Relaxed structures: amorphous SiO2/HfO2 with an oxide layer of 75% Ca and 25% Ge

Each slab has the added oxide between SiO2 below and HfO2 above. Learned potentials melted, quenched and relaxed it. DFT then relaxed only its middle, for up to 12 steps.

A slab (Ca6Ge2Hf24O106Si24), relaxed in r2SCAN:
162
Lattice="10.5 0 0 0 10.5 0 0 0 29" pbc="T T F"
O 7.549 8.555 5.314
O 9.002 6.321 5.495
O 10.416 8.448 5.451
O 5.518 10.246 5.658
O 6.22 2.295 5.846
Si 8.935 7.883 5.855
O 3.552 1.296 5.955
O 8.865 1.651 6.039
O 2.024 6.709 6.108
O 2.268 9.375 6.067
O 0.997 1.225 6.184
Si 5.123 1.172 6.336
O 8.237 4.099 6.305
O 0.493 4.634 6.254
Si 1.264 8.144 6.354
Si 6.49 9.203 6.393
Si 9.44 5.14 6.524
Si 2.34 0.419 6.59
Si 7.66 2.62 6.557
Si 10.136 1.412 7.009
Si 1.809 5.321 6.974
O 5.609 8.139 7.248
O 3.163 4.462 7.276
O 7.305 10.165 7.441
O 8.773 8.165 7.464
O 9.89 0.076 7.887
O 0.75 8.021 7.904
O 5.156 1.197 7.974
O 10.246 2.674 8.037
O 9.471 5.821 8.001
O 2.434 0.303 8.199
O 7.465 2.416 8.162
Si 8.641 9.618 8.166
O 1.423 5.681 8.527
O 5.323 3.706 8.674
Si 4.047 4.688 8.668
O 4.529 6.225 8.68
Si 0.167 6.698 8.7
Si 5.025 7.752 8.724
Si 6.013 2.256 8.871
O 3.753 8.69 9.141
O 1.617 3.211 9.463
Si 3.132 10.175 9.497
Si 0.089 2.76 9.588
O 6.224 7.831 9.828
O 8.388 9.348 9.75
O 4.137 0.75 10.139
O 3.578 4.43 10.244
O 9.697 3.939 10.277
O 10.307 6.632 10.289
O 0.102 1.392 10.467
O 6.295 2.084 10.45
Si 7.139 8.873 10.702
O 2.045 10.128 10.718
Si 2.268 3.715 10.852
O 6.168 10.1 10.993
Si 5.341 0.948 11.216
Si 10.261 5.249 11.238
Si 1.322 0.955 11.48
O 1.316 4.822 11.569
O 2.241 2.316 11.715
Ca 7.904 3.478 11.852
O 7.543 8.397 12.198
O 9.256 5.173 12.446
O 4.887 1.35 12.632
O 9 1.912 12.715
O 1.051 0.226 12.869
Ca 3.169 9.25 12.933
Si 6.949 9.026 13.626
O 7.258 0.15 13.75
O 5.346 8.854 13.776
Si 8.582 1.132 14.043
O 2.722 7.393 14.04
O 9.718 0.075 14.623
O 3.009 0.18 14.571
O 10.309 7.523 14.592
Ge 1.265 0.421 14.69
Ca 5.053 0.79 14.742
O 7.664 8.402 14.931
Ge 1.419 7.116 15.137
O 8.258 2.222 15.182
Ca 9.813 3.919 15.299
Ca 4.61 7.143 15.326
O 5.284 2.841 15.371
O 1.04 1.964 15.537
O 1.04 5.447 15.617
O 6.173 5.443 15.667
O 1.116 9.431 15.705
Hf 9.458 8.874 15.77
Si 5.09 4.26 16.008
O 3.668 5.015 16.178
O 2.341 7.35 16.817
Ca 7.102 2.078 17.054
O 8.339 4.219 17.206
O 8.299 10.279 17.165
O 5.603 0.065 17.35
O 0.357 3.769 17.409
Hf 1.909 5.204 17.441
O 8.082 7.367 17.411
O 10.434 7.979 17.38
O 5.501 7.446 17.468
O 0.247 0.287 17.629
Hf 1.367 1.972 17.576
O 5.657 3.967 17.585
Hf 7.025 5.65 17.69
O 2.803 0.558 17.822
Hf 1.587 9.167 17.772
Hf 6.923 9.023 17.874
O 2.808 3.352 18.088
Hf 4.423 0.23 18.945
Hf 9.49 3.883 18.943
O 8.415 2.086 18.951
O 3.204 5.707 18.992
O 3.192 8.918 19.02
Hf 9.383 0.326 19.055
Hf 4.396 3.942 19.123
Hf 4.34 7.315 19.097
Hf 9.525 7.331 19.053
O 0.453 5.669 19.232
O 8.367 5.609 19.309
O 8.31 9.062 19.403
O 0.444 2.119 19.479
O 5.205 2.063 19.464
O 5.721 5.632 19.497
O 0.463 9.052 19.548
O 5.676 9.097 19.539
O 4.511 0.348 21.161
O 9.762 0.346 21.153
O 4.506 3.851 21.163
O 9.758 3.854 21.153
O 4.507 7.348 21.163
O 9.759 7.347 21.153
O 1.788 0.343 21.352
O 7.036 0.345 21.354
O 1.786 3.842 21.355
O 7.033 3.847 21.358
O 1.786 7.342 21.357
O 7.035 7.345 21.358
Hf 0.676 2.092 21.637
Hf 5.923 2.095 21.647
Hf 0.672 5.593 21.64
Hf 5.921 5.596 21.648
Hf 0.675 9.092 21.638
Hf 5.924 9.096 21.646
Hf 3.258 0.342 22.744
Hf 8.512 0.344 22.738
Hf 3.256 3.841 22.747
Hf 8.511 3.846 22.74
Hf 3.258 7.342 22.747
Hf 8.512 7.344 22.742
O 4.554 2.095 23.118
O 9.806 2.098 23.107
O 4.551 5.596 23.121
O 9.804 5.598 23.114
O 4.553 9.094 23.118
O 9.806 9.094 23.109
O 2.111 2.09 23.168
O 7.366 2.095 23.168
O 2.111 5.59 23.17
O 7.364 5.595 23.171
O 2.111 9.094 23.169
O 7.365 9.097 23.169

A slab (Ca6Ge2Hf24O106Si24), relaxed in r2SCAN:
162
Lattice="10.5 0 0 0 10.5 0 0 0 29" pbc="T T F"
O 5.884 4.93 5.331
O 6.747 2.186 5.418
O 7.482 9.965 5.484
O 4.007 6.961 5.616
O 6.456 7.503 5.629
O 4.28 2.982 5.78
O 2.08 8.963 5.824
O 2.395 1.121 5.9
Si 5.82 3.424 5.987
O 1.711 3.65 5.984
O 1.597 6.34 5.953
Si 5.43 6.338 6.059
Si 7.099 0.85 6.284
Si 2.645 7.499 6.305
O 8.898 7.745 6.342
Si 7.484 8.54 6.295
Si 2.865 2.581 6.42
O 9.919 5.189 6.403
Si 1.023 4.974 6.595
Si 1.762 10.338 6.654
O 0.201 0.15 6.984
O 5.765 0.5 7.184
Si 9.241 6.435 7.232
O 8.332 1.097 7.304
O 6.34 3.605 7.528
O 5.428 6.012 7.674
O 7.07 8.876 7.843
O 7.943 5.783 7.924
O 2.886 7.628 7.91
O 3.097 2.569 8.02
Si 9.657 0.679 8.114
O 2.472 10.2 8.098
O 1.308 4.886 8.197
Si 6.574 5.019 8.311
O 10.321 6.966 8.354
Si 6.027 9.979 8.434
Si 3.154 8.936 8.832
O 10.076 2.051 8.909
Si 2.462 3.88 8.944
O 4.735 9.194 8.962
O 9.464 10.011 9.219
O 3.707 4.641 9.591
O 6.53 0.239 9.74
O 6.3 4.926 9.866
Si 10.052 6.559 9.954
O 1.58 3.34 10.171
O 9.38 5.093 10.223
Si 0.43 2.235 10.287
O 2.524 8.951 10.322
O 8.987 7.706 10.443
O 1.27 0.9 10.619
Si 4.858 5.1 10.665
Si 9.302 9.274 10.654
O 0.827 6.566 10.986
Si 6.821 0.327 11.31
O 4.623 6.528 11.26
Si 1.629 9.977 11.276
O 9.867 2.747 11.402
O 0.162 9.335 11.522
O 8.201 10.033 11.548
O 6.872 1.891 11.598
Si 9.263 4.247 11.62
O 5.079 3.927 11.815
O 7.749 4.227 12.153
Si 6.456 3.275 12.314
Ca 4.064 8.289 12.293
O 5.734 10.123 12.331
Si 0.78 6.167 12.592
O 2.449 9.977 12.626
O 10.112 5.024 12.768
O 2.189 5.488 13.13
O 0.536 7.344 13.628
O 6.276 2.919 13.891
Si 6.028 9.968 13.981
O 6.064 8.353 14.19
O 7.399 0.28 14.31
Ca 1.272 9.246 14.32
O 3.249 7.786 14.556
Ge 2.474 6.181 14.743
O 4.788 0.028 14.832
Ge 7.542 1.983 14.818
O 9.087 2.662 14.781
O 3.985 5.553 15.438
Hf 5.149 7.315 15.654
Ca 4.811 3.488 15.806
Ca 9.659 4.489 15.809
O 1.251 5.76 15.945
O 6.667 2.222 16.282
O 2.07 9.78 16.299
O 6.465 6.065 16.366
Hf 3.879 0.086 16.617
O 3.349 1.932 16.607
O 5.189 8.625 17.16
O 0.198 4.187 17.845
O 8.127 4.073 17.86
O 10.399 7.645 17.947
O 0.277 0.523 18.033
O 8.024 0.541 18.043
O 5.451 0.66 18.027
O 5.525 3.93 18.017
Ca 1.623 2.396 18.081
Hf 1.318 5.969 18.064
O 2.5 7.562 18.123
Hf 1.287 9.244 18.12
Hf 6.955 2.317 18.277
Hf 6.888 5.628 18.309
O 7.565 7.599 18.314
Hf 6.839 9.473 18.466
O 2.868 4.9 18.671
O 3.075 10.099 18.713
Ca 4.174 7.714 19.473
Hf 9.543 0.641 19.58
Hf 4.313 4.022 19.62
Hf 9.575 4.044 19.561
Hf 9.288 7.582 19.645
Hf 4.324 0.761 19.72
O 3.182 2.349 19.664
O 8.378 2.377 19.74
O 8.354 5.736 19.796
O 5.514 5.808 19.883
O 8.355 9.399 19.892
O 0.407 5.886 19.973
O 0.431 9.303 20.044
O 5.592 9.46 20.046
O 5.737 2.339 20.06
O 0.348 2.395 20.07
O 4.49 0.619 21.721
O 9.738 0.622 21.718
O 4.486 4.109 21.722
O 9.735 4.109 21.729
O 4.488 7.609 21.716
O 9.737 7.608 21.718
O 1.763 0.612 21.909
O 7.013 0.615 21.917
O 1.759 4.108 21.923
O 7.01 4.112 21.926
O 1.759 7.606 21.907
O 7.01 7.613 21.914
Hf 0.643 2.359 22.208
Hf 5.895 2.363 22.21
Hf 0.643 5.856 22.208
Hf 5.895 5.861 22.205
Hf 0.647 9.36 22.195
Hf 5.898 9.364 22.204
Hf 3.229 0.609 23.3
Hf 8.482 0.613 23.303
Hf 3.23 4.107 23.305
Hf 8.479 4.111 23.312
Hf 3.228 7.606 23.295
Hf 8.479 7.612 23.301
O 2.079 2.355 23.734
O 4.519 2.361 23.68
O 7.331 2.361 23.739
O 9.771 2.359 23.682
O 2.08 5.862 23.731
O 4.519 5.86 23.672
O 7.329 5.867 23.733
O 9.769 5.864 23.679
O 2.08 9.357 23.721
O 4.519 9.36 23.667
O 7.332 9.362 23.732
O 9.771 9.364 23.663

A slab (Ca6Ge2Hf24O106Si24), relaxed in r2SCAN:
162
Lattice="10.5 0 0 0 10.5 0 0 0 29" pbc="T T F"
O 0.84 8.941 5.325
O 9.098 7.178 5.568
O 5.346 7.885 5.644
O 3.725 9.862 5.589
O 8.989 4.465 5.83
O 6.382 10.398 5.779
O 1.665 0.791 5.892
O 8.192 1.866 5.985
O 4.191 5.452 6.021
O 6.791 5.821 6.045
Si 2.143 9.735 6.03
O 2.261 3.598 6.057
Si 9.937 8.491 6.104
Si 5.168 9.394 6.212
O 8.937 9.77 6.194
Si 8.383 5.905 6.314
Si 5.375 6.476 6.443
Si 7.77 0.373 6.493
Si 1.586 2.216 6.654
Si 9.028 3.075 6.682
Si 2.922 4.879 6.848
O 0.037 2.566 6.86
O 1.899 6.135 7.087
O 2.336 8.826 7.391
O 10.449 7.977 7.559
O 5.347 9.317 7.841
O 8.534 5.994 7.94
Si 1.474 7.513 7.867
O 2.355 1.893 8.041
O 5.153 6.781 8.04
O 7.542 0.557 8.089
O 8.458 3.424 8.18
O 3.437 4.273 8.279
Si 8.52 4.809 9.05
Si 5.214 8.133 8.955
Si 2.932 2.97 9.094
O 1.727 7.176 9.422
Si 7.485 9.987 9.414
O 6.721 8.506 9.565
O 9.946 4.949 9.803
O 3.891 8.412 9.817
O 9.021 9.749 9.867
O 4.14 2.338 9.994
O 1.71 3.243 10.097
O 7.33 4.897 10.179
O 6.591 0.4 10.46
Si 2.367 8.238 10.473
O 1.214 9.41 10.46
O 0.025 1.158 10.723
Ca 6.427 2.781 10.727
Si 10.273 10.058 10.893
Si 0.905 2.395 11.238
Si 10.405 5.062 11.406
Ge 3.797 2.39 11.804
O 10.398 3.462 11.851
Si 7.533 5.367 11.861
O 1.208 5.75 11.929
O 9.081 5.815 12.027
O 2.709 7.964 12.018
Si 5.987 10.478 11.974
O 2.18 1.735 12.115
O 5.011 9.232 12.106
O 4.246 3.956 12.193
O 5.173 1.371 12.272
O 7.511 3.803 12.434
O 9.82 9.675 12.383
O 6.402 6.255 12.472
O 7.295 10.323 12.837
Si 3.803 8.611 13.065
Ca 2.904 5.322 13.353
Si 8.579 9.511 13.504
O 8.27 7.968 13.778
O 4.347 7.357 13.921
O 3.222 9.781 13.977
O 1.636 3.597 14.226
Ge 7.907 3.783 14.215
O 9.449 3.065 14.406
Ca 2.311 1.345 14.56
Hf 6.285 6.804 14.627
O 6.5 2.952 14.698
O 7.929 5.438 14.696
O 8.899 10.319 14.837
Ca 9.763 6.653 14.953
Si 0.371 3.371 15.209
O 4.28 1.726 15.425
O 6.423 8.477 15.727
Ca 4.711 9.919 15.728
O 5.468 5.524 15.844
O 0.666 1.925 15.935
Si 5.721 2.246 15.907
O 0.128 4.716 16.102
O 6.521 0.889 16.353
O 9.471 8.035 16.605
Hf 8.16 9.595 16.59
O 5.709 3.02 17.382
O 9.617 10.421 17.729
Hf 5.46 5.194 17.93
O 6.802 6.759 17.915
O 1.66 10.04 17.909
Hf 0.531 1.386 17.95
O 1.849 3.127 17.963
O 1.239 6.642 18.035
O 4.16 6.778 17.952
O 4.363 9.973 17.955
O 9.783 2.853 18.238
Hf 0.378 4.665 18.206
O 6.889 9.773 18.17
Hf 0.184 8.509 18.251
Hf 5.77 0.999 18.444
Hf 5.484 8.289 18.529
O 9.248 5.24 19.081
O 3.926 4.714 19.244
O 9.266 8.113 19.436
O 3.998 1.422 19.46
Hf 2.733 6.642 19.5
Ca 8.086 3.251 19.557
Hf 7.956 6.668 19.627
Hf 2.854 10.082 19.554
Hf 2.869 3.084 19.661
O 6.573 4.95 19.759
O 1.409 1.324 19.91
O 3.904 8.35 19.868
O 6.699 1.509 19.983
O 1.464 4.825 19.998
O 1.446 8.398 19.964
O 6.515 8.084 20.136
O 2.57 3.096 21.692
O 7.819 3.107 21.684
O 2.572 6.602 21.691
O 7.822 6.593 21.683
O 2.568 10.098 21.691
O 7.816 10.095 21.683
O 0.045 3.1 21.878
O 5.292 3.1 21.878
O 0.048 6.601 21.883
O 5.295 6.599 21.876
O 0.042 10.1 21.878
O 5.291 10.1 21.879
Hf 1.162 1.35 22.174
Hf 6.408 1.35 22.167
Hf 1.164 4.85 22.174
Hf 6.415 4.85 22.169
Hf 1.164 8.351 22.176
Hf 6.411 8.35 22.166
Hf 3.83 3.098 23.274
Hf 9.077 3.099 23.268
Hf 3.832 6.598 23.272
Hf 9.077 6.597 23.27
Hf 3.827 10.098 23.275
Hf 9.075 10.098 23.267
O 2.536 1.348 23.646
O 7.785 1.351 23.632
O 2.541 4.851 23.644
O 7.788 4.852 23.645
O 7.786 8.347 23.636
O 2.538 8.351 23.647
O 4.978 1.349 23.699
O 10.225 1.349 23.696
O 4.983 4.849 23.697
O 10.229 4.848 23.698
O 4.981 8.348 23.695
O 10.227 8.351 23.699

A slab (Ca6Ge2Hf24O106Si24), relaxed in r2SCAN:
162
Lattice="10.5 0 0 0 10.5 0 0 0 29" pbc="T T F"
O 9.739 0.756 5.33
O 1.187 9.284 5.459
O 8.251 6.157 5.741
O 9.006 8.667 5.657
O 8.738 3.546 5.756
Si 10.173 9.781 5.916
O 2.245 6.961 6.116
O 3.973 8.956 6.059
O 6.047 0.08 6.174
Si 9.345 2.083 6.24
O 5.645 2.652 6.266
O 3.972 4.904 6.265
O 6.487 8.022 6.327
Si 2.411 8.58 6.331
Si 8.047 7.609 6.455
Si 8.325 4.835 6.678
Si 5.438 9.182 6.734
O 3.032 2.526 6.784
O 0.265 2.458 6.906
Si 4.377 3.445 6.898
Si 6.451 1.424 6.978
Si 2.793 5.747 7.045
O 8.058 1.578 7.1
Si 1.647 2.975 7.539
O 1.712 4.614 7.516
O 6.914 4.845 7.525
O 10.213 9.863 7.537
O 9.506 5.06 7.791
O 2.159 9.079 7.867
O 8.411 7.379 8.063
O 3.34 6.514 8.357
O 5.422 9.258 8.377
O 5.941 1.275 8.511
O 4.755 3.789 8.458
O 0.404 7.352 8.46
Si 0.667 8.96 8.481
Si 9.608 6.411 8.689
Si 6.05 4.673 8.906
O 1.731 2.239 8.968
Si 5.432 0.018 9.41
O 5.626 6.123 9.476
Si 3.97 6.264 9.858
O 0.347 9.413 9.985
O 6.795 3.86 10.056
O 9.116 6.369 10.243
O 4.25 0.484 10.297
O 6.744 10.055 10.318
O 10.232 1.465 10.418
Si 0.908 2.606 10.35
O 0.49 4.112 10.468
O 3.535 4.946 10.626
Ca 6.995 7.707 10.611
Ca 4.129 2.604 10.783
O 4.02 7.591 10.8
Si 10.304 10.489 11.072
O 7.694 1.922 11.413
O 2.054 2.273 11.483
Si 7.386 3.499 11.529
Si 7.398 0.355 11.598
O 8.815 10.074 11.649
O 8.602 4.442 11.92
Si 9.239 5.952 11.881
Ca 1.872 4.74 12.202
O 0.757 10.459 12.33
O 8.156 7.025 12.491
Si 4.167 7.697 12.468
O 6.141 3.669 12.558
O 0.153 6.127 12.563
O 5.79 7.385 12.661
O 6.344 0.161 12.781
O 4.038 9.268 12.857
O 3.918 1.314 13.151
O 3.116 6.758 13.197
Hf 1.919 1.194 13.312
Si 4.866 0.031 13.449
O 1.136 2.934 13.757
Ge 7.054 7.462 14.05
Si 6.239 3.721 14.224
Ca 1.064 6.918 14.477
O 7.785 4.025 14.608
O 7.504 9.054 14.669
O 1.594 10.152 14.694
O 5.935 2.257 14.778
O 5.194 4.8 14.752
O 8.124 6.542 15.139
O 4.969 10.356 15.071
O 2.325 5.203 15.192
O 5.63 7.428 15.332
O 10.123 4.992 15.48
Hf 1.127 3.656 15.596
Si 8.513 5.06 15.637
Hf 4.044 6.095 15.759
O 2.827 7.8 15.824
Ca 9.619 10.346 15.858
O 2.942 2.568 16.081
Ge 2.173 9.361 16.128
O 0.37 1.751 16.201
Hf 4.781 1.811 16.291
Hf 6.144 9.185 16.343
O 0.633 8.968 16.955
O 3.009 0.075 17.088
O 8.111 4.723 17.166
O 7.942 9.597 17.273
O 5.726 0.447 17.449
O 5.659 3.133 17.507
O 4.115 5.471 17.649
Hf 1.68 1.731 17.737
O 1.139 3.762 17.773
O 4.823 8.561 17.865
O 8.175 1.872 18.631
O 0.723 0.455 18.732
O 3.6 1.865 18.739
Hf 7.76 3.755 18.843
O 1.187 6.951 18.784
Hf 4.313 10.3 18.846
Hf 4.379 3.802 18.881
Hf 7.816 0.009 19.021
Hf 0.711 8.977 19.08
Hf 0.812 5.099 19.195
Ca 3.711 7.097 19.338
O 6.061 4.446 19.729
O 9.438 4.555 19.684
O 2.66 9.335 19.651
O 9.391 9.494 19.731
O 2.676 4.698 19.783
O 6.057 10.033 19.803
O 0.767 3.063 21.381
O 4.292 3.064 21.383
O 7.78 3.061 21.387
O 0.782 8.314 21.379
O 4.302 8.315 21.376
O 7.792 8.312 21.381
O 0.783 0.341 21.572
O 4.288 0.343 21.57
O 7.786 0.343 21.579
O 0.784 5.589 21.579
O 4.29 5.59 21.58
O 7.786 5.592 21.585
Hf 2.535 4.483 21.863
Hf 6.038 4.477 21.872
Hf 9.532 4.477 21.87
Hf 2.536 9.732 21.856
Hf 6.038 9.728 21.86
Hf 9.534 9.727 21.863
Hf 0.779 1.815 22.964
Hf 4.284 1.813 22.965
Hf 7.782 1.814 22.972
Hf 0.788 7.066 22.965
Hf 4.293 7.068 22.964
Hf 7.79 7.068 22.971
O 2.527 3.113 23.331
O 6.032 3.111 23.349
O 9.526 3.111 23.347
O 2.543 8.366 23.328
O 6.043 8.365 23.339
O 9.539 8.364 23.342
O 2.533 0.673 23.382
O 6.03 0.668 23.387
O 9.535 0.668 23.39
O 2.539 5.926 23.388
O 6.037 5.923 23.396
O 9.541 5.921 23.393

A slab (Ca6Ge2Hf24O106Si24), relaxed in r2SCAN:
162
Lattice="10.5 0 0 0 10.5 0 0 0 29" pbc="T T F"
O 8.508 2.124 5.503
O 8 7.351 5.514
O 0.157 7.94 5.471
O 2.84 7.321 5.554
O 0.565 1.267 5.658
O 5.884 2.443 5.743
O 5.411 6.386 5.718
O 2.162 9.77 5.668
O 3.276 1.653 5.874
O 7.429 4.682 5.872
O 9.048 9.944 5.869
Si 9.534 1 6.136
Si 1.643 8.293 6.051
Si 9.2 8.319 6.12
Si 7.337 3.072 6.177
Si 6.974 6.236 6.19
Si 1.981 0.748 6.283
Si 3.934 6.487 6.413
O 3.195 5.057 6.638
Si 4.66 1.943 6.693
O 4.979 0.571 7.508
O 1.437 8.235 7.648
O 9.583 1.3 7.74
O 9.196 7.953 7.723
O 7.467 2.858 7.785
O 4.41 3.12 7.782
O 7.012 6.582 7.791
O 1.915 0.639 7.929
Si 3.121 4.091 7.926
O 4.149 7.168 7.854
O 1.792 3.168 8.058
O 7.395 0.229 8.355
Si 8.22 1.629 8.543
Si 5.835 0.018 8.761
Si 8.152 7.243 8.752
Si 1.863 1.843 9.02
O 5.524 8.982 8.999
O 3.244 4.965 9.289
Si 4.474 7.82 9.251
Si 1.52 8.252 9.253
O 8.438 5.98 9.829
O 3.062 8.399 9.792
O 0.872 6.896 9.883
O 0.638 9.446 9.875
O 3.152 2.015 10.006
O 7.846 8.236 10.033
O 5.585 0.892 10.086
O 0.707 1.515 10.111
O 8.383 2.104 10.062
O 5.125 6.612 10.147
Si 4.254 5.294 10.511
Si 0.435 0.135 10.931
O 4.878 3.846 10.94
Si 8.094 6.963 11.121
Si 3.796 2.661 11.339
O 9.388 0.159 11.464
Si 0.546 6.809 11.479
Si 8.62 1.66 11.609
Si 5.714 0.561 11.669
O 3.466 5.821 11.831
O 9.541 7.264 11.852
O 0.862 5.304 12.001
O 5.662 9.524 11.986
O 7.166 1.124 12.21
O 1.539 7.814 12.241
O 1.377 10.435 12.232
O 4.506 1.525 12.284
O 2.651 3.369 12.266
O 7.065 7.016 12.326
O 9.428 2.601 12.552
Si 2.319 4.942 12.614
Ca 7.878 9.296 12.778
Si 1.614 9.106 13.227
Ca 4.877 7.82 13.341
O 3.079 9.188 13.846
O 2.449 5.312 14.148
O 0.359 8.913 14.255
Ca 0.02 2.669 14.458
Ca 3.612 0.692 14.736
O 5.862 9.62 14.653
O 8.612 9.898 14.921
Ca 6.971 4.283 15.328
O 5.155 6.053 15.275
O 1.14 0.654 15.437
O 2.19 2.916 15.351
O 5.064 2.995 15.448
O 8.61 2.813 15.545
Hf 3.608 4.369 15.552
Ge 10.348 9.928 15.655
Ge 7.077 9.922 15.806
O 6.862 0.775 16.933
O 9.768 0.509 17.026
O 3.62 0.81 17.022
O 3.351 5.798 17.02
O 10.295 8.654 17.003
O 7.13 6.043 17.125
Hf 5.099 6.99 17.119
O 7.072 8.655 17.081
Hf 1.799 2.053 17.242
O 10.232 5.938 17.166
O 3.703 8.476 17.169
O 0.051 3.113 17.328
Ca 1.649 7.273 17.327
Hf 8.671 2.184 17.412
O 3.467 3.341 17.438
O 6.863 3.341 17.415
Hf 5.171 2.13 17.583
Hf 8.759 7.151 17.675
O 1.587 0.519 18.548
Hf 3.458 9.799 18.666
Hf 10.485 4.633 18.78
O 5.16 5.824 18.782
Hf 10.348 9.956 18.797
Hf 3.315 4.749 18.912
Hf 6.948 4.74 18.869
Hf 6.888 9.937 18.882
O 5.222 0.603 18.958
O 1.64 5.792 19.043
O 8.557 0.595 19.091
O 1.734 3.253 19.228
O 8.705 3.351 19.188
O 8.689 5.861 19.188
O 8.724 8.522 19.209
O 1.687 8.647 19.216
O 5.274 8.56 19.229
O 5.197 3.31 19.293
O 3.449 4.443 20.916
O 6.946 4.45 20.913
O 10.448 4.444 20.911
O 3.45 9.691 20.915
O 6.947 9.699 20.911
O 10.444 9.695 20.912
O 3.447 1.914 21.108
O 6.947 1.922 21.106
O 10.448 1.917 21.108
O 3.447 7.164 21.109
O 6.947 7.172 21.112
O 10.447 7.167 21.102
Hf 1.698 3.031 21.397
Hf 5.196 3.035 21.397
Hf 8.698 3.035 21.394
Hf 1.698 8.28 21.394
Hf 5.196 8.284 21.399
Hf 8.698 8.285 21.395
Hf 3.446 0.445 22.499
Hf 6.947 0.449 22.496
Hf 10.446 0.446 22.497
Hf 3.446 5.695 22.501
Hf 6.946 5.698 22.5
Hf 10.446 5.697 22.494
O 1.697 1.592 22.926
O 5.196 1.594 22.923
O 8.696 1.596 22.921
O 1.697 4.401 22.868
O 5.198 4.402 22.872
O 8.697 4.403 22.868
O 1.694 6.843 22.923
O 5.195 6.844 22.927
O 8.7 6.846 22.922
O 1.695 9.651 22.866
O 5.198 9.652 22.872
O 8.697 9.653 22.87

A slab (Ca6Ge2Hf24O106Si24), relaxed in r2SCAN:
162
Lattice="10.5 0 0 0 10.5 0 0 0 29" pbc="T T F"
O 2.934 7.616 5.234
O 2.021 5.082 5.388
O 2.283 10.496 5.603
O 10.009 3.853 5.753
O 4.697 5.555 5.793
Si 3.159 6.142 5.918
O 1.854 2.555 6.008
O 7.084 4.106 6.009
Si 2.674 8.983 6.116
Si 1.091 3.98 6.186
O 6.705 0.15 6.367
Si 2.622 1.268 6.586
O 4.266 1.364 6.574
Si 8.585 3.684 6.6
O 9.384 10.019 6.563
Si 6.032 5.204 6.683
O 4.204 9.258 6.694
O 8.49 2.088 6.944
O 6.965 6.523 6.936
O 1.292 8.655 6.948
Si 5.177 0.056 6.973
Si 8.154 0.487 7.094
O 9.471 7.399 7.166
Si 10.236 8.835 7.359
O 2.877 6.383 7.506
O 1.141 4.42 7.753
O 8.774 4.814 7.78
Si 8.352 6.4 7.799
O 2.164 1.002 8.146
O 5.543 4.683 8.156
O 5.476 10.496 8.536
Si 2.068 5.465 8.569
O 8.065 0.122 8.672
O 10.206 9.215 8.94
O 3.205 4.729 9.421
O 8.074 6.664 9.364
O 1.065 6.31 9.514
Si 4.798 4.915 9.579
Si 2.51 1.219 9.716
Si 9.264 10.329 9.709
O 5.112 6.444 10.004
Si 5.219 0.042 10.108
O 9.854 1.309 10.064
O 4.019 1.119 10.214
O 1.721 2.581 10.226
O 4.841 9.018 10.461
O 1.591 0.248 10.681
O 5.17 3.884 10.773
Si 0.657 1.585 10.978
Si 0.759 6.754 11.035
Si 8.272 6.803 10.951
Si 5.366 7.622 11.061
O 8.658 9.832 11.125
O 6.344 0.5 11.165
O 9.775 7.375 11.156
O 6.957 7.666 11.425
O 1.889 7.847 11.441
O 8.27 5.493 11.942
Si 7.591 0.106 12.119
O 0.937 5.495 12.055
Si 4.847 3.994 12.382
O 4.407 7.45 12.355
O 0.448 1.975 12.514
O 8.25 1.504 12.683
O 3.279 4.502 12.666
Si 2.909 7.918 12.673
O 5.701 5.302 12.831
O 5.044 2.762 13.341
Si 1.99 5.271 13.267
O 2.943 9.392 13.291
Ge 7.3 5.512 13.403
O 7.357 9.731 13.455
Ge 9.733 1.282 13.591
O 2.373 6.828 13.822
O 10.056 10.105 13.954
O 10.088 7.23 14.234
O 7.274 7.054 14.282
O 1.501 4.524 14.583
Hf 8.75 8.639 14.56
O 7.655 4.356 14.666
Ca 3.365 2.933 14.762
Si 3.376 9.731 14.806
O 9.981 1.981 15.141
O 3.128 0.766 15.155
O 4.818 9.091 15.239
Ca 9.94 4.119 15.448
O 4.953 5.572 15.711
Hf 0.842 7.336 15.758
O 2.344 8.921 15.811
Ca 6.134 0.412 15.939
Hf 5.954 7.364 15.919
Ca 0.848 0.35 16.05
Hf 6.335 4.191 16.304
O 7.478 8.835 16.258
O 10.101 8.839 16.288
O 5.151 2.518 16.355
O 10.284 5.969 16.703
O 7.047 6.018 17.113
O 8.017 3.661 17.252
O 7.717 0.789 17.431
O 2.679 3.51 17.642
O 4.908 7.695 17.626
O 2.003 7.282 17.664
Ca 3.735 5.623 17.759
Hf 3.415 9.119 17.792
O 4.781 0.144 17.93
O 2.156 0.198 17.941
O 10.309 3.597 17.941
Hf 8.792 9.387 17.904
O 10.069 0.591 17.989
Hf 8.902 5.504 18.121
Hf 4.164 2.153 18.163
Hf 8.787 2.162 18.386
O 5.343 3.987 18.455
O 8.688 7.448 18.463
Hf 1.338 3.794 19.244
O 0.235 8.967 19.25
Ca 6.506 7.455 19.308
Hf 0.933 0.36 19.531
Hf 1.17 7.21 19.516
O 2.558 5.466 19.623
O 7.596 9.635 19.572
O 2.475 2.057 19.682
O 10.436 5.578 19.701
O 3.153 8.638 19.716
O 7.886 4.851 19.839
O 5.089 1.92 20.002
O 10.291 2.089 20.009
O 7.57 2.132 20.192
Hf 6.051 4.06 20.363
Hf 6.254 0.227 20.6
O 5.229 5.918 20.597
O 7.765 7.252 21.119
O 2.163 0.047 21.249
O 5.691 8.738 21.251
O 10.174 0.022 21.373
O 1.799 3.902 21.375
O 2.018 7.162 21.389
Hf 3.375 1.91 21.511
Hf 9.014 5.59 21.629
O 10.06 7.38 21.627
Hf 8.981 1.767 21.663
O 4.423 3.729 21.664
Hf 3.318 5.523 21.689
Hf 3.606 8.947 21.698
O 4.602 0.371 21.936
O 9.669 3.686 21.868
O 7.674 0.183 22.032
Hf 8.677 8.89 22.034
O 7.105 5.103 22.409
Hf 6.231 6.967 22.488
O 4.236 7.113 22.749
Hf 0.982 0.12 22.962
Hf 0.806 3.735 23.069
Hf 0.92 7.273 23.088
O 2.194 1.952 23.174
O 2.275 8.998 23.328
O 10.19 1.77 23.356
O 2.187 5.377 23.397
O 10.21 5.561 23.409
O 7.507 8.093 23.439
O 10.248 9.03 23.513
